Relaxed point defects in IrPtCu2Be4 (I4/mmm)

Each is one defect in a periodic cell, named by the atoms that it adds and removes. Nearby atoms may have rearranged, and its site needn't be the most stable one. Unless it was free, the lattice is the bulk crystal's, which may come from another functional.

One interstitial H atom (Be8Cu4HIr2Pt2), relaxed in r2SCAN with the lattice free:
17
Lattice="-5.4827 0 0 0 -5.4827 0 0 0 5.6273" pbc="T T T"
Cu -2.741 -5.447 0.187
Be -4.194 -3.994 1.381
Be -1.288 -3.994 1.381
Be -4.194 -1.417 1.381
Be -1.288 -1.417 1.381
Cu -2.741 -5.447 2.574
Pt 0.001 -5.447 2.792
Ir -2.741 -2.705 2.783
Cu 0.001 -2.705 2.886
H -2.741 -5.447 4.194
Be -4.037 -4.15 4.194
Be -1.445 -4.15 4.194
Be -4.037 -1.26 4.194
Be -1.445 -1.26 4.194
Cu 0.001 -2.705 5.503
Ir 0.001 -5.447 5.605
Pt -2.741 -2.705 5.596
